Relaxed surfaces of Sb2CrO6 (C2/c)

Miller indices refer to the conventional cell with roughly a = 31.9 Å, b = 4.7 Å, c = 5.5 Å, beta = 90.5°. A slab's termination, or an adsorbate's site, needn't be the most stable one. Unless it was free, the lattice is the bulk crystal's, which may come from another functional.

A (312) slab (20 Cr, 120 O and 40 Sb atoms, net moment 0.5 μB), relaxed in r2SCAN+U with the first 66 atoms held:
180
Lattice="10.9225 0 0 -4.8107 16.3016 0 0 0 25.6636" pbc="T T F"
O 3.578 15.101 10.735
O 2.073 11.708 10.862
Cr 1.612 3.153 10.984
O -1.435 12.732 10.992
O 7.132 11.657 11.09
O 8.13 9.04 11.161
Sb 7.505 0.523 11.282
O -0.148 10.106 11.295
Sb -2.007 10.823 11.273
Sb 0.255 13.812 11.328
O 3.18 6.393 11.478
Cr 3.996 8.206 11.509
O 2.14 8.972 11.461
O 5.838 7.403 11.559
O 4.823 10.044 11.573
O 9.17 3.762 11.798
Sb -0.956 5.548 11.831
O 8.122 6.327 11.773
O 0.889 4.77 11.888
O -0.158 7.335 11.863
O 4.188 1.053 12.088
O 3.173 3.694 12.102
O 6.871 2.125 12.2
Cr 5.015 2.89 12.152
O 5.831 4.704 12.183
Sb 3.945 13.586 12.334
Sb 0.095 0.274 12.388
O 9.159 0.991 12.366
Sb 1.506 10.574 12.379
O 0.882 2.057 12.5
O -2.932 15.742 12.571
Cr 7.399 7.944 12.678
O 5.635 14.666 12.669
O 2.128 15.691 12.8
O 0.622 12.298 12.926
Sb 2.466 5.288 12.989
O -0.501 14.58 13.052
O -2.006 11.187 13.178
Cr 8.455 2.633 13.3
O 5.409 12.212 13.309
O 3.053 11.136 13.406
O 4.051 8.519 13.478
Sb 3.426 0.002 13.599
O 6.696 9.586 13.612
Sb 4.837 10.302 13.589
Sb -3.824 13.292 13.644
O -0.899 5.872 13.795
Cr -0.083 7.686 13.826
O -1.939 8.452 13.778
O 1.759 6.882 13.875
O 0.744 9.523 13.89
O 5.091 3.242 14.115
Sb 5.888 5.028 14.147
O 4.043 5.806 14.09
O 7.733 4.25 14.204
O 6.685 6.814 14.18
O 0.109 0.533 14.404
O -0.906 3.173 14.419
O 2.792 1.604 14.516
Cr 0.936 2.37 14.469
O 1.752 4.184 14.499
O 5.08 0.47 14.683
Sb -2.573 10.053 14.696
Sb -0.134 13.066 14.65
Sb 2.128 16.056 14.705
O 7.725 1.537 14.816
O 5.568 7.692 6.981
O 6.427 4.966 7.138
O 9.082 6.069 7.081
Sb 7.207 6.664 7.33
O 0.625 4.876 7.4
O 8.054 8.483 7.389
O 2.656 16.072 7.491
O 6.514 2.277 7.597
O 1.424 2.441 7.611
O 3.898 3.405 7.606
O 3.001 5.747 7.625
O 9.989 0.73 7.731
Sb -1.243 11.621 7.707
Cr 2.365 3.927 7.766
Sb 8.222 1.527 7.867
O 4.416 0.527 8.139
O 9.089 3.289 8.08
O -1.925 13.384 8.102
Sb 0.935 15.392 8.137
Cr 4.841 8.797 8.216
Sb -0.34 6.205 8.312
O 2.935 12.878 8.347
O -3.235 15.843 8.271
Cr 5.763 3.764 8.523
O 0.459 12.152 8.506
O 5.909 12.354 8.55
O 1.304 9.535 8.799
Sb 0.633 1.109 8.873
Sb 4.575 13.867 8.853
O 3.979 10.453 8.952
Sb 2.112 11.232 9.012
O 6.322 9.514 9.127
O -0.954 7.902 9.178
Cr 8.177 8.719 9.189
O 7.301 6.947 9.265
O -1.966 10.538 9.252
O 2.315 4.259 9.548
Sb 3.115 6.106 9.478
O 1.247 6.843 9.46
Sb -2.894 14.312 9.545
O 4.974 5.326 9.574
O 3.923 7.881 9.558
O 8.292 1.611 9.837
O 7.261 4.216 9.788
Cr 9.12 3.421 9.86
O -1.038 5.214 9.861
Sb 4.104 0.888 10.03
O -0.02 2.678 9.95
Sb 5.615 11.112 10.038
O 6 0.007 10.087
O 2.293 1.577 10.05
O 4.974 2.616 10.16
Cr 0.581 8.477 10.32
O -1.172 15.255 10.261
O 0.089 0.003 10.459
O 4.656 12.79 10.632
Sb 6.531 5.797 10.693
O 3.9 15.237 14.894
Cr 3.35 7.449 14.954
O 1.432 14.223 15.053
O -1.977 15.172 15.122
O -3.386 11.778 15.282
Sb 9.34 4.729 15.38
O 6.384 14.059 15.359
O 4.838 10.617 15.521
Cr 4.354 2.092 15.637
O 1.301 11.664 15.708
O -0.047 8.012 15.772
O 2.636 9.041 15.894
Sb 0.854 9.747 15.917
O -1.054 10.565 15.886
O 4.938 7.942 16.024
Sb 5.426 15.707 15.962
O 5.954 5.328 16.12
Cr 6.723 7.133 16.119
O 7.616 8.932 16.173
O 8.587 6.284 16.282
O 2.703 6.417 16.421
O 1.106 2.897 16.45
O 3.676 3.751 16.496
Sb 1.905 4.698 16.451
O -0.002 5.354 16.468
Sb 3.007 12.587 16.466
O 6.809 0.087 16.701
Cr 7.706 1.888 16.66
O 5.947 2.675 16.854
O 8.991 3.365 16.879
O 0.842 0.282 16.979
O 9.29 0.84 16.979
Sb -2.076 15.719 16.956
Sb 4.276 9.471 17.077
Sb 6.488 12.973 17.135
O 3.621 1.075 17.164
Cr -0.785 7.054 17.243
Cr -0.306 2.077 17.27
O 5.115 14.449 17.429
O -0.443 14.759 17.507
Sb 5.194 4.316 17.631
O 3.308 11.028 17.703
O -2.917 14.119 17.678
O 0.489 10.027 17.817
Sb -0.883 11.425 17.844
O 1.983 13.513 17.881
O 6.642 7.255 18.031
Sb 7.529 8.947 18.145
O 5.811 9.886 18.228
Sb 1.28 15.278 18.23
O 0.804 7.319 18.333
O 2.214 5.037 18.387
O 3.452 8.094 18.354
O -1.694 8.099 18.462
O -2.544 10.668 18.536
Cr 2.318 6.84 18.686
O 2.421 6.727 20.241

A (11-2) slab (20 Cr, 120 O and 40 Sb atoms, net moment 0.8 μB), relaxed in r2SCAN+U with the first 73 atoms held:
180
Lattice="10.9225 0 0 -2.0463 15.9486 0 0 0 27.5469" pbc="T T F"
Sb 6.545 8.587 11.405
Cr 3.996 11.124 11.509
O 0.028 5.33 11.569
Sb 1.506 13.643 11.654
O 0.622 15.451 11.677
O 8.267 4.273 11.773
O 5.838 10.37 11.791
O 4.961 5.353 11.876
O 3.18 9.38 12.007
Sb 9.145 0.662 12.075
O 2.316 4.294 12.058
O -0.158 10.393 12.101
O 5.409 15.48 12.068
O 8.916 14.462 12.241
Sb 4.174 3.615 12.287
O 8.122 9.402 12.309
Cr 1.612 6.136 12.475
O 3.053 14.479 12.474
Sb -0.956 8.674 12.589
O 5.958 2.87 12.705
Cr 7.399 11.213 12.704
O 0.095 2.887 12.938
O 0.889 7.946 12.87
Sb 4.837 13.734 12.891
Sb 1.912 0.738 13.104
O 3.602 1.869 13.111
O 9.17 6.956 13.077
O 6.696 13.055 13.121
O 5.831 7.969 13.172
O 4.051 11.996 13.303
O 3.173 6.979 13.388
O 0.744 13.076 13.405
O 8.389 1.898 13.502
Sb 7.505 3.706 13.524
O 8.984 12.018 13.61
Cr 5.015 6.225 13.67
Sb 2.466 8.762 13.773
O 6.871 5.506 13.937
Cr -0.083 11.299 13.877
Sb 8.35 13.818 14.022
O 7.466 15.626 14.045
O 4.188 4.448 14.141
O 0.882 5.528 14.244
O 1.759 10.545 14.159
Sb 5.066 0.837 14.443
O 9.159 4.469 14.426
O -0.899 9.555 14.375
O 1.33 15.655 14.436
O 6.685 10.568 14.469
O 4.837 14.637 14.609
Sb 0.095 3.79 14.655
O 4.043 9.577 14.677
Cr 8.455 6.311 14.843
O -1.026 14.654 14.842
Sb 5.888 8.849 14.957
O 1.879 3.045 15.073
Cr 3.32 11.388 15.072
O 7.733 8.121 15.238
O 6.938 3.062 15.306
Sb 0.758 13.909 15.259
O 5.091 7.131 15.445
Sb 8.756 0.913 15.472
O 10.446 2.044 15.479
O 1.752 8.144 15.54
O 2.617 13.23 15.489
O -0.029 12.171 15.671
O -0.906 7.154 15.756
O 7.587 13.251 15.773
O 4.31 2.073 15.87
Sb 3.426 3.881 15.892
Cr 0.936 6.4 16.038
O 4.905 12.193 15.978
Sb 9.309 8.937 16.141
O -0.262 4.397 7.059
O 2.36 5.298 7.13
Sb 1.48 3.69 7.544
O 0.704 1.904 7.603
O 3.27 2.746 7.665
Cr 9.975 5.86 7.936
O 9.255 7.663 7.893
O 8.568 2.729 8.108
Sb 9.958 1.353 8.447
O 3.113 7.697 8.437
O 5.712 1.716 8.559
O 0.518 6.75 8.678
O 6.268 11.892 8.667
Sb 4.676 3.309 8.843
O 8.851 12.605 8.794
Cr 2.377 6.056 8.935
O 4.835 15.024 8.905
Sb -0.424 8.457 9.093
O 4.212 5.192 9.154
Cr 7.955 11.041 9.334
O 1.501 4.162 9.45
O -1.052 10.29 9.384
O 6.429 4.227 9.513
O 9.028 5.247 9.499
Sb 5.811 13.495 9.493
O -1.166 15.191 9.554
Sb 2.639 0.058 9.695
O 7.28 9.379 9.727
O 1.217 9.34 9.783
O 3.898 10.298 9.798
O 1.816 14.39 9.841
Sb 8.218 3.491 9.861
O 10.113 2.695 10.134
Sb 3.157 8.574 10.125
O 7.252 14.542 10.113
Sb 6.068 0.478 10.161
Cr 5.658 5.952 10.23
Sb 9.002 13.615 10.443
O 5.004 7.74 10.503
Cr 0.491 11.024 10.453
O 7.712 1.686 10.564
O 4.17 2.707 10.583
O 2.345 6.855 10.757
O 9.882 7.795 10.815
O -0.166 12.807 10.862
O 7.259 6.779 11.005
O 7.988 11.935 10.994
O 4.813 12.909 11.021
O 1.551 1.713 11.129
Sb 0.745 3.488 11.175
O 2.124 11.847 11.177
Cr 9.097 6.048 11.336
Cr 6.762 11.477 16.202
O 2.802 5.677 16.358
Sb 4.19 14.034 16.369
O 3.401 15.816 16.421
O 0.119 4.622 16.529
O 8.573 10.718 16.488
O 7.887 5.603 16.611
O 5.099 4.727 16.669
O 5.963 9.72 16.745
O 2.629 10.658 16.817
O 0.808 14.865 16.947
O -0.07 9.758 17.032
O 8.135 15.868 16.986
Sb 6.879 3.946 17.064
Cr 4.422 6.491 17.08
Sb 0.93 1.109 17.384
O 8.595 2.975 17.426
Sb 1.76 8.958 17.41
O 5.753 14.83 17.406
Cr -0.792 11.54 17.46
O 3.125 3.148 17.708
Sb 7.667 14.051 17.666
O 1.029 7.23 17.756
O 3.696 8.176 17.752
Sb 4.366 1.54 17.858
O 8.632 8.226 17.949
O -1.45 13.396 17.945
O 6.112 2.37 17.96
Sb 10.033 4.022 18.049
O 6.831 12.301 18.019
O 3.487 13.327 18.111
O 5.955 7.21 18.154
Sb 5.335 9.034 18.445
O 0.781 12.377 18.363
O 0.098 2.497 18.628
Cr 7.777 6.399 18.616
Cr 2.558 11.462 18.637
Sb 0.285 14.236 18.674
O 6.935 4.829 18.804
O 9.567 5.523 19.026
O 4.487 10.71 19.008
O -0.735 15.841 18.989
Sb 7.968 0.222 19.082
O 1.81 9.817 19.116
O 9.373 10.958 19.097
O 7.302 14.792 19.43
O 6.787 9.827 19.543
Cr 5.973 11.712 19.604
Sb 8.845 9.242 19.697
O 1.702 14.791 19.862
Sb 3.462 13.835 20
O 4.286 15.591 19.982
O 7.73 7.073 20.097
O 2.606 12.223 20.442
O 5.223 13.078 20.48

A (30-1) slab (20 Cr, 120 O and 40 Sb atoms), relaxed in r2SCAN+U:
180
Lattice="4.7198 0 0 0 35.8156 0 0 0 27.656" pbc="T T F"
O 3.932 15.711 6.998
O 3.148 33.619 6.998
O 3.057 12.674 7.319
O 4.023 30.582 7.319
O 2.864 9.686 7.743
O 4.216 27.594 7.742
O 2.882 6.641 8.146
Sb 0.307 17.085 8.139
O 4.197 24.549 8.146
Sb 2.053 34.993 8.139
Sb 3.52 14.27 8.234
Sb 3.559 32.177 8.234
O 3.126 0.78 8.412
O 3.954 18.687 8.412
O 2.844 3.623 8.538
O 4.236 21.531 8.538
Cr 3.495 11.246 8.612
Cr 3.585 29.154 8.612
Sb 3.471 8.288 8.914
Sb 3.609 26.195 8.914
O 1.955 14.443 9.34
O 0.405 32.351 9.34
Cr 3.483 5.235 9.355
O 4.445 12.942 9.385
O 4.259 15.761 9.426
Cr 3.596 23.143 9.355
O 2.634 30.85 9.385
O 2.82 33.669 9.426
O 4.517 9.846 9.605
O 2.563 27.754 9.605
Sb 3.518 2.252 9.7
Sb 3.562 20.16 9.7
O 2.054 11.472 9.866
O 0.306 29.38 9.866
O 4.537 6.888 9.959
O 2.543 24.796 9.959
O 4.559 3.837 10.325
O 2.096 8.443 10.303
O 2.521 21.745 10.325
O 0.264 26.351 10.303
O 4.581 0.905 10.585
Sb 1.255 13.123 10.623
O 2.498 18.813 10.585
Sb 1.104 31.031 10.623
O 2.102 5.45 10.684
O 0.258 23.358 10.684
Cr 1.191 10.058 11.009
Cr 1.169 27.966 11.009
O 2.123 2.381 11.062
O 0.335 17.492 11.131
O 0.237 20.289 11.062
O 2.025 35.399 11.131
Sb 1.175 7.043 11.389
Sb 1.185 24.951 11.389
Sb 3.744 16.079 11.471
Sb 3.336 33.987 11.471
Cr 1.192 4.005 11.74
O 0.335 11.714 11.736
O 0.475 14.598 11.718
Cr 1.168 21.913 11.74
O 2.025 29.622 11.736
O 1.884 32.506 11.718
O 2.675 13.222 11.966
O 4.405 31.13 11.966
Sb 1.109 0.975 12.128
O 0.312 8.647 12.097
Sb 1.251 18.882 12.128
O 2.048 26.555 12.097
O 2.693 10.219 12.339
O 4.387 28.126 12.339
O 0.276 5.628 12.452
O 2.084 23.535 12.452
O 2.646 7.204 12.739
O 4.434 25.112 12.739
O 0.272 2.61 12.821
O 2.088 20.517 12.821
Sb 3.543 11.833 13.03
Sb 3.537 29.74 13.03
O 2.65 4.208 13.128
O 4.43 22.115 13.128
O 2.221 17.533 13.163
O 0.139 35.44 13.163
O 2.576 1.136 13.507
Cr 3.564 8.826 13.468
O 4.504 19.044 13.507
Cr 3.516 26.734 13.467
O 4.41 16.188 13.582
O 2.67 34.096 13.582
Sb 3.54 5.798 13.828
Sb 1.103 14.752 13.828
Sb 3.54 23.706 13.828
Sb 1.257 32.659 13.828
O 4.504 10.459 14.149
O 4.41 13.315 14.074
O 2.576 28.367 14.149
O 2.67 31.223 14.074
Cr 3.516 2.77 14.189
Cr 3.564 20.678 14.188
O 4.43 7.388 14.528
O 2.221 11.97 14.493
O 2.65 25.296 14.528
O 0.139 29.878 14.493
Sb 3.543 17.671 14.626
Sb 3.537 35.578 14.626
O 2.088 8.986 14.835
O 0.272 26.894 14.835
O 4.434 4.391 14.917
O 2.646 22.299 14.917
O 2.084 5.968 15.204
O 0.276 23.876 15.204
O 4.387 1.377 15.317
O 2.693 19.285 15.317
Sb 1.251 10.621 15.528
Sb 1.109 28.529 15.528
O 2.048 2.949 15.559
O 0.312 20.856 15.559
O 2.675 16.281 15.69
O 4.405 34.189 15.69
Cr 1.168 7.59 15.916
O 0.475 14.905 15.938
O 0.335 17.789 15.92
Cr 1.192 25.498 15.916
O 1.884 32.813 15.938
O 2.025 35.697 15.92
Sb 3.744 13.424 16.185
Sb 3.336 31.332 16.185
Sb 1.185 4.552 16.267
Sb 1.175 22.46 16.267
O 0.335 12.012 16.525
O 2.025 29.919 16.525
Cr 1.169 1.537 16.647
O 0.237 9.214 16.594
Cr 1.191 19.445 16.647
O 2.123 27.122 16.594
O 0.258 6.145 16.972
Sb 1.255 16.38 17.033
O 2.102 24.053 16.972
Sb 1.104 34.288 17.033
O 2.498 10.69 17.071
O 4.581 28.598 17.071
O 2.521 7.758 17.331
O 4.559 25.666 17.331
O 0.264 3.153 17.353
O 2.096 21.06 17.353
O 2.543 4.707 17.697
O 4.537 22.615 17.697
O 0.306 0.123 17.79
O 2.054 18.031 17.79
Sb 3.562 9.343 17.956
Sb 3.518 27.251 17.956
O 2.563 1.75 18.051
O 4.517 19.657 18.051
O 4.259 13.742 18.23
O 2.82 31.65 18.23
Cr 3.596 6.36 18.301
O 1.955 15.06 18.316
O 4.445 16.561 18.271
Cr 3.483 24.268 18.301
O 0.405 32.968 18.316
O 2.634 34.469 18.271
Sb 3.609 3.308 18.742
Sb 3.471 21.216 18.742
Cr 3.585 0.349 19.044
Cr 3.495 18.257 19.044
O 4.236 7.972 19.118
O 2.844 25.88 19.118
O 3.954 10.816 19.244
O 3.126 28.724 19.244
Sb 3.52 15.234 19.422
Sb 3.559 33.141 19.422
O 4.197 4.955 19.51
Sb 0.307 12.418 19.517
O 2.882 22.862 19.51
Sb 2.053 30.326 19.517
O 4.216 1.909 19.914
O 2.864 19.817 19.913
O 3.057 16.829 20.337
O 4.023 34.737 20.337
O 3.932 13.792 20.658
O 3.148 31.7 20.658

A (201) slab (8 Cr, 48 O and 16 Sb atoms), relaxed in r2SCAN+U with the first 28 atoms held:
72
Lattice="4.7198 0 0 2.3599 16.832 0 0 0 24.4954" pbc="T T F"
O 4.419 10.04 10.381
O 5.03 12.737 10.541
O 4.436 15.502 10.64
Sb 1.127 5.712 10.954
Cr 3.529 8.392 11.049
O 2.75 1.486 11.146
Sb 5.9 11.113 11.198
O 1.97 3.908 11.25
Cr 3.55 13.835 11.347
Sb 5.953 16.514 11.442
O 2.644 6.725 11.756
O 2.05 9.489 11.856
O 2.66 12.187 12.016
O 6.774 14.897 12.163
O 0.232 0.809 12.332
Sb 3.385 3.147 12.496
O 4.952 5.485 12.66
O 4.414 8.229 12.83
O 5.02 10.939 12.977
O 4.41 13.636 13.137
O 5.004 16.401 13.236
Sb 3.593 6.612 13.55
Cr 5.91 9.291 13.646
O 1.97 2.385 13.743
O 2.75 4.808 13.846
Sb 3.54 12.012 13.794
Cr 5.889 14.734 13.943
Sb 1.127 0.581 14.039
Sb 3.676 0.606 6.915
O 2.543 15.926 7.18
O 4.481 6.237 7.568
O 4.807 1.955 7.687
O 4.869 9.064 7.716
O 4.332 11.841 7.906
O 2.44 3.442 8.073
O 4.949 14.504 8.054
O 2.29 0.441 8.49
Sb 3.492 4.928 8.488
Cr 5.681 7.595 8.502
Sb 3.628 10.243 8.61
Cr 5.72 12.984 8.788
Sb 3.534 15.541 8.794
O 2.056 6.027 9.187
O 2.579 8.65 9.21
Sb 1.25 2.021 9.375
O 2.026 11.282 9.385
O 2.594 13.992 9.583
O 7.048 16.795 9.796
O 4.511 4.537 10.037
O 4.942 7.319 10.234
O 2.083 7.651 14.275
O 2.647 10.383 14.444
O 2.045 13.081 14.567
O 2.568 15.823 14.813
O 4.543 1.758 14.956
O 4.514 6.396 15.266
Sb 1.544 4.185 15.389
O 4.968 9.107 15.472
O 4.368 11.82 15.626
O 4.929 14.467 15.809
O 2.027 0.309 15.86
Sb 1.254 7.501 16.046
Cr 3.324 10.126 16.2
Sb 5.988 12.865 16.35
Sb 3.536 1.319 16.474
Cr 3.334 15.502 16.51
O 1.969 5.792 16.576
O 2.76 3.017 16.762
O 2.587 8.546 16.941
O 1.972 11.262 17.07
O 2.502 14.033 17.27
O 4.492 0.061 17.48
